Relaxed structures from a DFT study of gaseous AlMe3(py); name: trimethyl(pyridine)aluminium

They can include metastable forms and fragments. An ion may have rearranged or come apart. Learned potentials proposed many of the starting structures.

The neutral form of AlMe3(py) (1 Al, 8 C, 14 H and 1 N atoms, singlet), relaxed in ωB97X-D3(BJ):
24
pbc="F F F"
Al 1.277 0.635 -0.224
C 2.357 -0.946 -0.729
H 3.401 -0.656 -0.945
H 2.409 -1.715 0.063
H 1.975 -1.443 -1.639
C 1.603 1.383 1.579
H 2.567 1.923 1.612
H 1.655 0.615 2.372
H 0.827 2.109 1.88
C 0.895 1.939 -1.666
H 0.552 1.474 -2.608
H 0.154 2.709 -1.384
H 1.821 2.487 -1.918
C -1.645 0.105 -0.642
C -2.886 -0.492 -0.441
C -3 -1.49 0.526
C -1.869 -1.852 1.259
C -0.669 -1.203 0.994
N -0.565 -0.246 0.064
H -1.493 0.891 -1.384
H -3.744 -0.177 -1.038
H -3.96 -1.98 0.708
H -1.912 -2.627 2.027
H 0.25 -1.443 1.535

The cation of AlMe3(py) (1 Al, 8 C, 14 H and 1 N atoms, charge +1, doublet), relaxed in ωB97X-D3(BJ):
24
pbc="F F F"
Al 0.993 0.89 -0.049
C 2.293 -0.843 -1
H 3.206 -0.248 -1.108
H 2.241 -1.557 -0.171
H 1.698 -1.037 -1.898
C 1.914 1.059 1.646
H 2.864 1.601 1.506
H 2.157 0.102 2.135
H 1.311 1.651 2.357
C 0.865 2.042 -1.602
H 0.648 1.52 -2.547
H 0.077 2.802 -1.454
H 1.812 2.588 -1.744
C -1.576 -0.179 -0.819
C -2.763 -0.887 -0.694
C -3.011 -1.577 0.494
C -2.063 -1.535 1.519
C -0.9 -0.806 1.321
N -0.661 -0.144 0.171
H -1.334 0.384 -1.722
H -3.48 -0.892 -1.517
H -3.938 -2.142 0.621
H -2.222 -2.058 2.463
H -0.129 -0.733 2.091

The anion of AlMe3(py) (1 Al, 8 C, 14 H and 1 N atoms, charge -1, doublet), relaxed in ωB97X-D3(BJ):
24
pbc="F F F"
Al 1.124 0.617 -0.19
C 2.455 -0.793 -0.704
H 3.469 -0.368 -0.835
H 2.537 -1.589 0.061
H 2.182 -1.287 -1.656
C 1.611 1.453 1.566
H 2.594 1.961 1.518
H 1.677 0.706 2.381
H 0.867 2.209 1.881
C 0.86 1.98 -1.637
H 0.559 1.528 -2.601
H 0.1 2.74 -1.376
H 1.806 2.525 -1.822
C -1.719 0.021 -0.666
C -2.916 -0.62 -0.478
C -3.046 -1.655 0.5
C -1.864 -1.954 1.245
C -0.698 -1.275 1.01
N -0.572 -0.271 0.057
H -1.611 0.811 -1.413
H -3.77 -0.322 -1.096
H -3.988 -2.183 0.667
H -1.869 -2.734 2.015
H 0.212 -1.499 1.575

The neutral form of AlMe2(py) (1 Al, 7 C, 11 H and 1 N atoms, doublet), relaxed in ωB97X-D3(BJ):
20
pbc="F F F"
Al -0.024 -1.474 -0.312
C -1.537 -2.479 0.389
H -2.494 -2.088 0.003
H -1.486 -3.548 0.125
H -1.591 -2.412 1.489
C 1.464 -2.156 -1.367
H 2.429 -1.984 -0.86
H 1.378 -3.238 -1.558
H 1.528 -1.65 -2.346
C 1.042 1.143 -0.381
C 1.077 2.481 -0.106
C 0.049 3.1 0.653
C -1.003 2.259 1.105
C -1.011 0.924 0.816
N 0.005 0.304 0.064
H 1.825 0.654 -0.963
H 1.92 3.067 -0.484
H 0.066 4.167 0.879
H -1.827 2.667 1.698
H -1.811 0.264 1.157

The cation of AlMe2(py) (1 Al, 7 C, 11 H and 1 N atoms, charge +1, singlet), relaxed in ωB97X-D3(BJ):
20
pbc="F F F"
Al -0.024 -1.579 -0.33
C -1.572 -2.432 0.428
H -2.515 -2.012 0.037
H -1.575 -3.508 0.193
H -1.604 -2.34 1.527
C 1.502 -2.103 -1.377
H 2.454 -1.904 -0.855
H 1.47 -3.182 -1.594
H 1.544 -1.577 -2.346
C 1.017 1.098 -0.383
C 1.07 2.457 -0.119
C 0.046 3.036 0.635
C -0.999 2.234 1.099
C -0.987 0.881 0.797
N 0.005 0.325 0.067
H 1.791 0.593 -0.966
H 1.904 3.051 -0.5
H 0.063 4.106 0.858
H -1.816 2.649 1.692
H -1.776 0.208 1.138

The anion of AlMe2(py) (1 Al, 7 C, 11 H and 1 N atoms, charge -1, singlet), relaxed in ωB97X-D3(BJ):
20
pbc="F F F"
Al -1.132 -1.174 0.608
C -2.48 0.064 1.428
H -2.205 0.425 2.435
H -2.628 0.954 0.783
H -3.457 -0.444 1.523
C -1.756 -1.958 -1.129
H -1.078 -2.724 -1.545
H -2.743 -2.44 -0.998
H -1.871 -1.163 -1.892
C 0.752 1.012 0.949
C 1.89 1.744 0.732
C 2.792 1.403 -0.32
C 2.412 0.283 -1.117
C 1.261 -0.412 -0.853
N 0.395 -0.096 0.189
H 0.057 1.268 1.753
H 2.089 2.602 1.384
H 3.706 1.97 -0.51
H 3.032 -0.041 -1.96
H 0.964 -1.271 -1.46
